Relaxed structures from a DFT study of SiH3(NEt2) adsorbed on fluorinated monoclinic HfO2(-111), with 18.3 F per nm²

They can include metastable forms and reference structures, such as a clean host or a free molecule. Learned potentials proposed many of the starting structures, and made any amorphous part.

A slab (C4F48H13Hf36NO48Si), relaxed in r2SCAN+rVV10 with the first 48 atoms held:
151
Lattice="11.8704 0 0 -4.9449 11.0328 0 0 0 32" pbc="T T F"
F 9.338 1.95 5.002
F 3.736 5.632 5
F -1.868 9.308 5
F 0.893 5.012 5.549
F 6.496 1.331 5.55
F 7.156 8.689 5.55
F 2.478 2.905 5.79
F 8.741 6.584 5.793
F 3.136 10.257 5.793
F -0.059 2.375 5.91
F 6.208 6.051 5.912
F 0.603 9.726 5.913
F 7.902 3.656 6.112
F 2.297 7.333 6.113
F -3.308 11.009 6.113
F 10.588 0.273 6.436
F 4.982 3.952 6.436
F -0.624 7.63 6.437
O 4.238 0.622 6.831
Hf 9.644 2.478 6.787
O -1.368 4.301 6.831
Hf 4.039 6.155 6.787
O 4.898 7.978 6.832
Hf -1.566 9.832 6.787
Hf 6.326 0.195 7.047
Hf 0.721 3.875 7.045
Hf 6.986 7.552 7.046
Hf 3.796 2.488 7.232
Hf -1.809 6.166 7.234
Hf 4.457 9.844 7.234
F 8.348 0.873 7.5
F 2.743 4.551 7.499
F -2.862 8.229 7.502
Hf 0.484 0.349 7.714
Hf 6.749 4.027 7.713
Hf 1.143 7.705 7.713
F 1.806 2.053 7.871
O 5.873 2.157 7.941
F 8.072 5.729 7.873
O 0.267 5.835 7.941
F 2.467 9.407 7.875
O 6.533 9.512 7.942
O -0.677 2.062 8.205
O 5.588 5.74 8.205
O -0.017 9.419 8.206
O 8.494 3.226 8.455
O 2.889 6.904 8.455
O -2.716 10.583 8.455
O 3.812 2.909 9.174
O -1.792 6.596 9.166
O 4.471 10.267 9.182
O 6.612 0.209 9.505
O 0.999 3.88 9.48
O 7.258 7.561 9.483
O 0.209 0.252 9.819
O 6.481 3.924 9.817
O 0.871 7.609 9.816
Hf 5.491 1.981 10.111
Hf -0.097 5.648 10.085
Hf 6.158 9.333 10.111
O -1.401 4.1 10.248
O 4.206 0.422 10.265
Hf -0.289 2.316 10.293
Hf 5.97 5.988 10.287
O 4.871 7.772 10.28
Hf 0.376 9.677 10.308
O 9.63 1.684 10.542
Hf 8.537 3.474 10.496
O 4.022 5.362 10.512
Hf 2.92 7.144 10.509
Hf -2.678 10.825 10.514
O -1.568 9.041 10.55
Hf 8.364 0.11 10.739
Hf 2.757 3.805 10.727
Hf -2.861 7.485 10.706
O 1.766 1.85 10.98
O 8.023 5.529 10.981
O 2.425 9.2 11
O 1.632 5.577 11.335
O -3.957 9.26 11.335
O 7.248 1.902 11.369
O -1.182 6.525 11.626
O 4.453 2.88 11.658
O 5.085 10.194 11.678
O -0.248 2.613 12.334
O 5.982 6.181 12.347
O 0.438 9.995 12.356
O 2.626 0.042 12.618
O 8.882 3.718 12.596
O 3.272 7.351 12.588
O -3.238 7.289 12.839
F 0.162 0.081 12.925
O 2.359 3.632 12.86
F 0.791 7.443 12.911
O 3.049 10.954 12.907
Hf 1.481 1.776 13.064
F 6.424 3.696 13.146
Hf 7.739 5.44 13.077
Hf 2.149 9.099 13.094
F -0.118 4.922 13.315
F 6.216 8.537 13.315
F 5.491 1.327 13.441
Hf 7.624 1.911 13.61
Hf -1.184 6.969 13.563
Hf 4.385 3.314 13.662
Hf 1.91 5.628 13.718
Hf -3.634 9.269 13.727
Hf 5.153 10.636 13.662
O 9.669 1.508 13.832
O -1.543 8.858 13.879
Hf -1.401 3.344 14.035
O 3.962 5.213 13.964
Hf 4.855 6.995 14.02
Hf -0.729 10.701 14.06
F 3.972 9.06 14.27
F 3.186 1.802 14.381
F -2.359 5.481 14.366
F 0.32 2.119 14.681
F 6.627 5.89 14.692
F 1.026 9.532 14.703
F 8.353 3.356 14.894
F 2.612 7.152 14.873
F -2.812 10.689 14.948
F 0.121 6.58 15.015
F 6.617 10.148 14.986
F 7.243 0.985 15.225
F 1.734 4.48 15.223
F 8.182 8.078 15.218
F 5.333 3.124 15.317
H 4.451 10.854 15.639
F -1.082 3.807 15.841
F 5.093 7.463 15.844
F 4.507 0.133 15.866
H 9.184 1.758 16.938
Si 9.328 0.301 17.112
H 6.836 8.538 17.222
H 0.797 0.271 17.256
H -0.251 1.677 17.271
H 3.209 10.595 17.613
C 0.036 0.794 17.849
N 5.771 10.984 18
C 7.023 8.826 18.255
H -3.863 9.295 18.31
H 4.972 9.221 18.754
C 5.93 9.747 18.771
H 7.056 7.919 18.86
H 1.457 1.924 18.995
C 0.628 1.239 19.177
H 1.016 0.398 19.752
H -0.12 1.755 19.781
H 6.122 10.006 19.819

A slab (C4F48H13Hf36NO48Si), relaxed in r2SCAN+rVV10 with the first 48 atoms held:
151
Lattice="11.8704 0 0 -4.9449 11.0328 0 0 0 32" pbc="T T F"
F 9.338 1.95 5.002
F 3.736 5.632 5
F -1.868 9.308 5
F 0.893 5.012 5.549
F 6.496 1.331 5.55
F 7.156 8.689 5.55
F 2.478 2.905 5.79
F 8.741 6.584 5.793
F 3.136 10.257 5.793
F -0.059 2.375 5.91
F 6.208 6.051 5.912
F 0.603 9.726 5.913
F 7.902 3.656 6.112
F 2.297 7.333 6.113
F -3.308 11.009 6.113
F 10.588 0.273 6.436
F 4.982 3.952 6.436
F -0.624 7.63 6.437
O 4.238 0.622 6.831
Hf 9.644 2.478 6.787
O -1.368 4.301 6.831
Hf 4.039 6.155 6.787
O 4.898 7.978 6.832
Hf -1.566 9.832 6.787
Hf 6.326 0.195 7.047
Hf 0.721 3.875 7.045
Hf 6.986 7.552 7.046
Hf 3.796 2.488 7.232
Hf -1.809 6.166 7.234
Hf 4.457 9.844 7.234
F 8.348 0.873 7.5
F 2.743 4.551 7.499
F -2.862 8.229 7.502
Hf 0.484 0.349 7.714
Hf 6.749 4.027 7.713
Hf 1.143 7.705 7.713
F 1.806 2.053 7.871
O 5.873 2.157 7.941
F 8.072 5.729 7.873
O 0.267 5.835 7.941
F 2.467 9.407 7.875
O 6.533 9.512 7.942
O -0.677 2.062 8.205
O 5.588 5.74 8.205
O -0.017 9.419 8.206
O 8.494 3.226 8.455
O 2.889 6.904 8.455
O -2.716 10.583 8.455
O 3.812 2.909 9.174
O -1.792 6.598 9.166
O 4.471 10.267 9.182
O 6.612 0.208 9.506
O 0.999 3.881 9.481
O 7.258 7.56 9.483
O 0.209 0.253 9.82
O 6.482 3.925 9.818
O 0.872 7.609 9.816
Hf 5.49 1.981 10.112
Hf -0.099 5.649 10.086
Hf 6.16 9.333 10.112
O -1.401 4.1 10.247
O 4.207 0.422 10.265
Hf -0.288 2.316 10.295
Hf 5.971 5.989 10.286
O 4.872 7.772 10.28
Hf 0.377 9.677 10.309
O 9.63 1.683 10.544
Hf 8.538 3.474 10.495
O 4.021 5.363 10.511
Hf 2.921 7.144 10.507
Hf -2.678 10.826 10.514
O -1.567 9.042 10.552
Hf 8.366 0.107 10.739
Hf 2.758 3.805 10.728
Hf -2.861 7.487 10.708
O 1.767 1.851 10.98
O 8.024 5.531 10.981
O 2.425 9.198 11.003
O 1.631 5.577 11.337
O -3.957 9.261 11.333
O 7.247 1.902 11.368
O -1.185 6.524 11.627
O 4.456 2.885 11.659
O 5.086 10.191 11.678
O -0.244 2.618 12.333
O 5.983 6.18 12.346
O 0.439 9.994 12.359
O 2.631 0.047 12.615
O 8.878 3.717 12.596
O 3.272 7.345 12.587
O -3.239 7.294 12.846
F 0.165 0.08 12.929
O 2.362 3.633 12.862
F 0.785 7.444 12.911
O 3.049 10.951 12.91
Hf 1.48 1.777 13.065
Hf 7.742 5.441 13.075
Hf 2.15 9.094 13.098
F 6.424 3.698 13.165
F -0.12 4.928 13.322
F 6.222 8.542 13.327
F 5.488 1.334 13.439
Hf 7.633 1.913 13.596
Hf -1.188 6.973 13.566
Hf 4.383 3.317 13.668
Hf 1.91 5.634 13.709
Hf -3.635 9.273 13.742
Hf 5.153 10.639 13.663
O 9.676 1.512 13.821
O -1.545 8.863 13.885
Hf -1.397 3.347 14.046
O 3.958 5.218 13.967
Hf 4.86 6.994 14.017
Hf -0.73 10.707 14.052
F 3.98 9.05 14.266
F 3.187 1.803 14.382
F -2.361 5.481 14.366
F 0.323 2.131 14.682
F 6.635 5.9 14.69
F 1.029 9.541 14.704
F 8.365 3.35 14.897
F 2.579 7.176 14.861
F -2.814 10.703 14.944
F 0.099 6.595 15.026
F 6.608 10.169 14.999
F 7.23 1.016 15.216
F 1.728 4.5 15.222
F 8.169 8.095 15.238
F 5.305 3.133 15.338
H 4.376 10.893 15.597
F 4.508 0.128 15.867
F -1.099 3.797 15.855
F 5.056 7.417 15.855
Si 4.522 10.888 17.148
H 8.157 2.507 17.276
H 2.956 8.782 17.326
H 1.401 9.6 17.342
H 10.224 1.102 17.373
H 5.291 9.654 17.382
H 6.252 0.897 17.495
C 2.344 9.493 17.891
N 3.021 10.8 17.908
C 7.069 0.883 18.224
C 7.751 2.235 18.252
H 7.02 2.999 18.52
H 8.56 2.266 18.985
H 6.623 0.687 19.205
H 1.596 7.963 19.209
C 2.092 8.933 19.282
H 3.033 8.799 19.817
H 1.452 9.589 19.872

A slab (C4F48H13Hf36NO48Si), relaxed in r2SCAN+rVV10 with the first 48 atoms held:
151
Lattice="11.8704 0 0 -4.9449 11.0328 0 0 0 32" pbc="T T F"
F 9.338 1.95 5.002
F 3.736 5.632 5
F -1.868 9.308 5
F 0.893 5.012 5.549
F 6.496 1.331 5.55
F 7.156 8.689 5.55
F 2.478 2.905 5.79
F 8.741 6.584 5.793
F 3.136 10.257 5.793
F -0.059 2.375 5.91
F 6.208 6.051 5.912
F 0.603 9.726 5.913
F 7.902 3.656 6.112
F 2.297 7.333 6.113
F -3.308 11.009 6.113
F 10.588 0.273 6.436
F 4.982 3.952 6.436
F -0.624 7.63 6.437
O 4.238 0.622 6.831
Hf 9.644 2.478 6.787
O -1.368 4.301 6.831
Hf 4.039 6.155 6.787
O 4.898 7.978 6.832
Hf -1.566 9.832 6.787
Hf 6.326 0.195 7.047
Hf 0.721 3.875 7.045
Hf 6.986 7.552 7.046
Hf 3.796 2.488 7.232
Hf -1.809 6.166 7.234
Hf 4.457 9.844 7.234
F 8.348 0.873 7.5
F 2.743 4.551 7.499
F -2.862 8.229 7.502
Hf 0.484 0.349 7.714
Hf 6.749 4.027 7.713
Hf 1.143 7.705 7.713
F 1.806 2.053 7.871
O 5.873 2.157 7.941
F 8.072 5.729 7.873
O 0.267 5.835 7.941
F 2.467 9.407 7.875
O 6.533 9.512 7.942
O -0.677 2.062 8.205
O 5.588 5.74 8.205
O -0.017 9.419 8.206
O 8.494 3.226 8.455
O 2.889 6.904 8.455
O -2.716 10.583 8.455
O 3.81 2.911 9.181
O -1.793 6.587 9.175
O 4.474 10.276 9.166
O 6.598 0.206 9.483
O 1.007 3.885 9.504
O 7.265 7.558 9.482
O 0.212 0.254 9.817
O 6.474 3.93 9.819
O 0.876 7.601 9.818
Hf 5.499 1.978 10.11
Hf -0.114 5.658 10.111
Hf 6.166 9.327 10.086
O 4.864 7.777 10.247
O 4.212 0.418 10.28
Hf -0.284 2.321 10.308
O -1.398 4.099 10.265
Hf 5.977 5.993 10.294
Hf 0.365 9.666 10.287
Hf 8.532 3.47 10.514
O 4.024 5.361 10.542
Hf 2.933 7.151 10.496
O -1.584 9.041 10.512
Hf -2.684 10.823 10.508
O 9.643 1.686 10.552
Hf 8.349 0.131 10.708
Hf 2.76 3.785 10.738
Hf -2.849 7.483 10.727
O 1.764 1.845 11.002
O 8.031 5.527 10.979
O 2.418 9.208 10.98
O 7.253 1.905 11.334
O -3.974 9.256 11.338
O 1.642 5.578 11.368
O 5.08 10.201 11.628
O 4.427 2.839 11.678
O -1.151 6.56 11.658
O 6.019 6.292 12.333
O 0.378 9.858 12.346
O -0.223 2.636 12.359
O 2.616 0 12.587
O 8.895 3.723 12.615
O 3.277 7.397 12.594
O 3.025 10.969 12.846
F 0.126 0.086 12.913
O 2.388 3.594 12.907
F 6.428 3.756 12.93
O -3.246 7.309 12.86
Hf 1.488 1.74 13.1
Hf 7.745 5.453 13.065
F 0.818 7.373 13.149
Hf 2.136 9.116 13.075
F 5.555 1.186 13.324
F 6.144 8.602 13.321
F -0.12 5.007 13.435
Hf 2.018 5.585 13.604
Hf 5.077 10.648 13.566
Hf 7.573 1.914 13.739
Hf 4.489 3.284 13.662
Hf -1.222 6.994 13.662
Hf -3.697 9.307 13.71
O 4.063 5.188 13.822
O 9.663 1.505 13.887
Hf 4.865 7.021 14.041
O -1.648 8.893 13.962
Hf -0.746 10.671 14.018
Hf -1.393 3.349 14.055
F 3.315 1.707 14.284
F -2.419 5.483 14.381
F 3.904 9.157 14.368
F 0.363 2.18 14.707
F 6.587 5.806 14.68
F 1.027 9.568 14.69
F 8.395 3.344 14.943
F 2.747 7.027 14.892
F -3.019 10.845 14.859
F 5.948 2.807 14.995
F 6.367 10.268 15.026
F 7.505 0.736 15.234
F 1.627 4.663 15.213
F 7.99 8.171 15.221
F -0.28 6.806 15.321
H 3.747 3.574 15.649
F 4.404 0.06 15.852
F -1.099 3.816 15.864
F 5.154 7.463 15.855
H 2.187 1.621 16.74
H 1.964 6.488 17.09
Si 4.097 3.584 17.164
H 4.641 2.227 17.343
H 5.109 4.655 17.273
H 0.792 3.606 17.445
H 0.816 1.181 17.736
C 1.765 1.719 17.744
H 0.637 5.801 18.021
C 1.531 3.168 18.124
N 2.756 3.971 18.115
C 1.637 6.229 18.095
H 2.443 1.219 18.437
H 1.564 7.15 18.677
C 2.619 5.279 18.764
H 3.607 5.744 18.807
H 1.109 3.219 19.136
H 2.311 5.097 19.801

A slab (C4F48H13Hf36NO48Si), relaxed in r2SCAN+rVV10 with the first 48 atoms held:
151
Lattice="11.8704 0 0 -4.9449 11.0328 0 0 0 32" pbc="T T F"
F 9.338 1.95 5.002
F 3.736 5.632 5
F -1.868 9.308 5
F 0.893 5.012 5.549
F 6.496 1.331 5.55
F 7.156 8.689 5.55
F 2.478 2.905 5.79
F 8.741 6.584 5.793
F 3.136 10.257 5.793
F -0.059 2.375 5.91
F 6.208 6.051 5.912
F 0.603 9.726 5.913
F 7.902 3.656 6.112
F 2.297 7.333 6.113
F -3.308 11.009 6.113
F 10.588 0.273 6.436
F 4.982 3.952 6.436
F -0.624 7.63 6.437
O 4.238 0.622 6.831
Hf 9.644 2.478 6.787
O -1.368 4.301 6.831
Hf 4.039 6.155 6.787
O 4.898 7.978 6.832
Hf -1.566 9.832 6.787
Hf 6.326 0.195 7.047
Hf 0.721 3.875 7.045
Hf 6.986 7.552 7.046
Hf 3.796 2.488 7.232
Hf -1.809 6.166 7.234
Hf 4.457 9.844 7.234
F 8.348 0.873 7.5
F 2.743 4.551 7.499
F -2.862 8.229 7.502
Hf 0.484 0.349 7.714
Hf 6.749 4.027 7.713
Hf 1.143 7.705 7.713
F 1.806 2.053 7.871
O 5.873 2.157 7.941
F 8.072 5.729 7.873
O 0.267 5.835 7.941
F 2.467 9.407 7.875
O 6.533 9.512 7.942
O -0.677 2.062 8.205
O 5.588 5.74 8.205
O -0.017 9.419 8.206
O 8.494 3.226 8.455
O 2.889 6.904 8.455
O -2.716 10.583 8.455
O 3.81 2.911 9.18
O -1.793 6.587 9.175
O 4.474 10.274 9.166
O 6.598 0.206 9.483
O 1.006 3.886 9.504
O 7.265 7.557 9.482
O 0.212 0.254 9.817
O 6.474 3.93 9.819
O 0.875 7.601 9.817
Hf 5.498 1.978 10.11
Hf -0.114 5.658 10.112
Hf 6.168 9.326 10.086
O 4.864 7.777 10.249
O 4.212 0.417 10.281
Hf -0.284 2.322 10.307
O -1.399 4.1 10.264
Hf 5.976 5.993 10.293
Hf 0.365 9.666 10.288
Hf 8.532 3.47 10.514
O 4.024 5.361 10.541
Hf 2.932 7.152 10.496
O -1.583 9.04 10.513
Hf -2.685 10.822 10.509
O 9.643 1.686 10.55
Hf 8.349 0.13 10.706
Hf 2.759 3.788 10.739
Hf -2.848 7.483 10.728
O 1.765 1.845 10.999
O 8.031 5.527 10.98
O 2.417 9.207 10.982
O 7.253 1.905 11.335
O -3.973 9.255 11.336
O 1.643 5.58 11.369
O 5.083 10.203 11.627
O 4.425 2.839 11.677
O -1.152 6.557 11.659
O 6.017 6.291 12.334
O 0.377 9.859 12.348
O -0.222 2.64 12.355
O 8.891 3.719 12.618
O 3.276 7.396 12.596
O -2.332 11.03 12.589
O 3.028 10.967 12.839
F 0.131 0.088 12.912
O 2.389 3.599 12.906
F 6.427 3.758 12.925
O -3.246 7.31 12.861
Hf 1.489 1.745 13.094
Hf 7.746 5.453 13.063
F 0.819 7.374 13.146
Hf 2.134 9.117 13.078
F 5.555 1.182 13.315
F 6.147 8.6 13.315
F -0.113 5.005 13.442
Hf 2.019 5.588 13.61
Hf 5.082 10.647 13.564
Hf 7.576 1.914 13.727
Hf 4.493 3.281 13.662
Hf -1.22 6.992 13.663
Hf -3.695 9.305 13.72
O 4.064 5.186 13.831
O 9.668 1.502 13.879
Hf 4.865 7.021 14.034
O -1.643 8.89 13.964
Hf -0.75 10.673 14.022
Hf -1.389 3.345 14.06
F 3.311 1.706 14.272
F -2.419 5.479 14.381
F 3.906 9.159 14.366
F 0.366 2.176 14.702
F 6.586 5.796 14.681
F 1.022 9.567 14.692
F 8.399 3.334 14.947
F 2.748 7.033 14.894
F -2.99 10.828 14.875
F 5.958 2.793 14.986
F 6.388 10.257 15.014
F 7.522 0.722 15.217
F 1.64 4.66 15.225
F 8 8.157 15.224
F -0.272 6.801 15.318
H 3.799 3.501 15.645
F 4.436 0.111 15.845
F 5.184 7.486 15.84
F -1.098 3.809 15.866
H 3.578 5.441 16.937
Si 3.734 3.986 17.117
H 6.178 1.198 17.222
H 7.07 3.979 17.236
H 6.016 5.381 17.261
H 2.567 3.242 17.627
C 6.314 4.499 17.836
N 5.128 3.652 18.002
C 6.385 1.496 18.248
H 7.369 1.967 18.279
H 4.342 1.894 18.779
C 5.3 2.42 18.777
H 6.431 0.595 18.861
H 7.744 5.637 18.963
C 6.919 4.949 19.156
H 7.317 4.11 19.728
H 5.509 2.686 19.82
H 6.177 5.463 19.768

A slab (C4F48H13Hf36NO48Si), relaxed in r2SCAN+rVV10 with the first 48 atoms held:
151
Lattice="11.8704 0 0 -4.9449 11.0328 0 0 0 32" pbc="T T F"
F 9.338 1.95 5.002
F 3.736 5.632 5
F -1.868 9.308 5
F 0.893 5.012 5.549
F 6.496 1.331 5.55
F 7.156 8.689 5.55
F 2.478 2.905 5.79
F 8.741 6.584 5.793
F 3.136 10.257 5.793
F -0.059 2.375 5.91
F 6.208 6.051 5.912
F 0.603 9.726 5.913
F 7.902 3.656 6.112
F 2.297 7.333 6.113
F -3.308 11.009 6.113
F 10.588 0.273 6.436
F 4.982 3.952 6.436
F -0.624 7.63 6.437
O 4.238 0.622 6.831
Hf 9.644 2.478 6.787
O -1.368 4.301 6.831
Hf 4.039 6.155 6.787
O 4.898 7.978 6.832
Hf -1.566 9.832 6.787
Hf 6.326 0.195 7.047
Hf 0.721 3.875 7.045
Hf 6.986 7.552 7.046
Hf 3.796 2.488 7.232
Hf -1.809 6.166 7.234
Hf 4.457 9.844 7.234
F 8.348 0.873 7.5
F 2.743 4.551 7.499
F -2.862 8.229 7.502
Hf 0.484 0.349 7.714
Hf 6.749 4.027 7.713
Hf 1.143 7.705 7.713
F 1.806 2.053 7.871
O 5.873 2.157 7.941
F 8.072 5.729 7.873
O 0.267 5.835 7.941
F 2.467 9.407 7.875
O 6.533 9.512 7.942
O -0.677 2.062 8.205
O 5.588 5.74 8.205
O -0.017 9.419 8.206
O 8.494 3.226 8.455
O 2.889 6.904 8.455
O -2.716 10.583 8.455
O 3.814 2.909 9.168
O -1.793 6.597 9.167
O 4.472 10.27 9.184
O 6.612 0.204 9.5
O 0.996 3.877 9.469
O 7.256 7.567 9.486
O 0.21 0.251 9.82
O 6.478 3.923 9.816
O 0.872 7.609 9.814
Hf 5.506 1.972 10.094
Hf -0.102 5.649 10.084
Hf 6.152 9.336 10.116
O -1.398 4.098 10.246
O 4.21 0.421 10.267
Hf -0.291 2.314 10.291
Hf 5.973 5.991 10.292
O 4.868 7.774 10.283
Hf 0.373 9.671 10.3
O 9.634 1.686 10.541
Hf 8.533 3.474 10.507
O 4.025 5.359 10.523
Hf 2.921 7.14 10.508
O -1.575 9.042 10.539
Hf -2.679 10.826 10.512
Hf 8.362 0.123 10.749
Hf 2.741 3.807 10.707
Hf -2.865 7.487 10.709
O 1.764 1.853 10.982
O 8.018 5.535 10.976
O 2.43 9.196 10.994
O 1.631 5.575 11.322
O -3.96 9.264 11.343
O 7.253 1.9 11.36
O 4.434 2.869 11.633
O -1.176 6.53 11.63
O 5.08 10.206 11.689
O -0.245 2.602 12.338
O 0.414 9.935 12.347
O 5.991 6.215 12.35
O 2.636 0.05 12.614
O 8.923 3.761 12.586
O 3.276 7.342 12.607
O 2.372 3.635 12.85
O -3.233 7.29 12.843
F 0.157 0.087 12.929
F 0.815 7.411 12.931
O 3.026 10.96 12.899
F 6.436 3.725 12.952
Hf 1.49 1.776 13.074
Hf 7.751 5.442 13.08
Hf 2.153 9.101 13.076
F 5.477 1.246 13.321
F -0.102 4.917 13.324
F 6.193 8.544 13.315
Hf 4.433 3.296 13.58
Hf -1.167 6.96 13.569
Hf 7.526 1.906 13.706
Hf 1.93 5.604 13.735
Hf -3.654 9.261 13.733
Hf 5.133 10.654 13.67
O 9.61 1.518 13.859
O -1.564 8.839 13.908
Hf -1.411 3.333 14.008
O 4.005 5.166 13.985
Hf 4.861 6.985 14.027
Hf -0.739 10.671 14.043
F 3.95 9.084 14.299
F 3.234 1.834 14.38
F -2.352 5.494 14.383
F 0.323 2.11 14.679
F 6.612 5.827 14.693
F 1.003 9.48 14.683
F 8.295 3.386 14.878
F 2.692 7.075 14.922
F -2.814 10.705 14.931
F 5.7 2.929 15.05
F 0.144 6.573 15.025
F 6.618 10.146 14.974
F 7.255 0.824 15.233
F 1.739 4.456 15.234
F 8.133 8.077 15.226
H 4.517 10.916 15.722
F 4.539 0.15 15.833
F -1.141 3.752 15.833
F 5.171 7.504 15.829
H 2.055 9.589 16.807
Si 9.735 0.341 17.178
H 11.179 0.633 17.172
H 8.891 1.545 17.288
H 6.714 9.159 17.317
C 2.044 9.252 17.843
H 2.404 8.223 17.877
H 4.618 8.148 18.199
H 1.005 9.259 18.179
N 4.304 10.229 18.325
C 6.528 9.086 18.39
H 7.425 0.163 18.646
H 7.006 8.168 18.734
C 5.047 9.022 18.7
C 2.886 10.182 18.705
H 7.008 9.93 18.89
H 4.901 8.879 19.778
H 2.837 9.88 19.757

The free adsorbate (C4H13NSi), relaxed in r2SCAN+rVV10:
19
C4H13NSi
Si -1.876 0.411 -1.183
H -3.064 -0.247 -0.586
H -1.668 -0.195 -2.534
H -2.119 1.86 -1.396
C 0.605 -1.977 -0.001
C -0.378 -1.006 0.645
N -0.568 0.244 -0.084
C 0.622 1.071 -0.264
C 1.273 1.482 1.049
H 0.654 -2.905 0.572
H 1.613 -1.562 -0.04
H 0.301 -2.22 -1.021
H -1.356 -1.486 0.738
H -0.052 -0.786 1.669
H 0.317 1.97 -0.807
H 1.368 0.57 -0.898
H 1.694 0.627 1.579
H 2.088 2.181 0.858
H 0.546 1.966 1.703
